Relaxed surfaces of ZnPo2Be3Te2 (Pm)

Miller indices refer to the conventional cell with roughly a = 8.3 Å, b = 4.1 Å, c = 5.8 Å, beta = 90.1°. A slab's termination, or an adsorbate's site, needn't be the most stable one. Unless it was free, the lattice is the bulk crystal's, which may come from another functional.

A (100) slab (6 Be, 4 Po, 4 Te and 2 Zn atoms), relaxed in r2SCAN+rVV10 with the first 8 atoms held:
16
Lattice="4.1239 0 0 0 5.8518 0 0 0 28.6732" pbc="T T F"
Be 0 0.077 11.223
Te 2.062 1.458 11.247
Be 2.062 2.915 13.225
Po 0 4.377 13.223
Po 2.062 1.676 15.448
Zn 0 5.832 15.486
Be 2.062 2.999 17.628
Te 0 4.364 17.644
Po 2.062 1.88 6.948
Zn 0 0.443 7.675
Be 2.062 2.966 9.256
Te 0 4.357 9.35
Te 2.062 1.416 19.527
Be 0 0.014 19.594
Be 2.062 3.276 21.025
Po 0 4.455 21.734

A (010) slab (9 Be, 6 Po, 6 Te and 3 Zn atoms), relaxed in r2SCAN+rVV10 with the first 8 atoms held:
24
Lattice="5.8518 0 0 -0.0134 8.2978 0 0 0 24.6098" pbc="T T F"
Be 3.026 2.147 11.274
Te 1.471 4.064 11.274
Be 2.928 6.043 11.274
Po 1.69 8.265 11.274
Zn 0.007 0.005 13.336
Te 4.39 2.163 13.336
Be 0.091 4.041 13.336
Po 4.391 6.041 13.336
Po 1.609 8.266 6.769
Te 1.408 4.065 7.145
Be 2.549 6.118 7.632
Be 2.624 2.068 7.684
Zn 0.152 0.003 9.053
Be 0.081 4.044 9.204
Po 4.428 6.085 9.223
Te 4.427 2.115 9.254
Be 3.037 2.139 15.418
Te 1.495 4.079 15.35
Po 1.714 8.25 15.432
Be 2.985 6.045 15.472
Be 5.52 4.071 16.889
Zn 5.451 8.257 16.996
Te 4.28 2.168 17.515
Po 4.248 6.015 17.684

A (100) slab (9 Be, 6 Po, 6 Te and 3 Zn atoms), relaxed in r2SCAN+rVV10 with the first 8 atoms held:
24
Lattice="4.1239 0 0 0 5.8518 0 0 0 36.9711" pbc="T T F"
Po 2.062 1.676 15.448
Zn 0 5.832 15.486
Be 2.062 2.999 17.628
Te 0 4.364 17.644
Be 0 0.064 19.521
Te 2.062 1.444 19.545
Be 2.062 2.901 21.523
Po 0 4.364 21.521
Po 2.062 1.879 6.943
Zn 0 0.445 7.676
Be 2.062 2.97 9.246
Te 0 4.358 9.354
Be 0 0.067 11.241
Te 2.062 1.459 11.233
Be 2.062 2.91 13.22
Po 0 4.37 13.231
Po 2.062 1.654 23.732
Zn 0 5.805 23.8
Be 2.062 2.972 25.895
Te 0 4.344 25.962
Te 2.062 1.401 27.817
Be 0 0.001 27.904
Be 2.062 3.261 29.32
Po 0 4.436 30.039
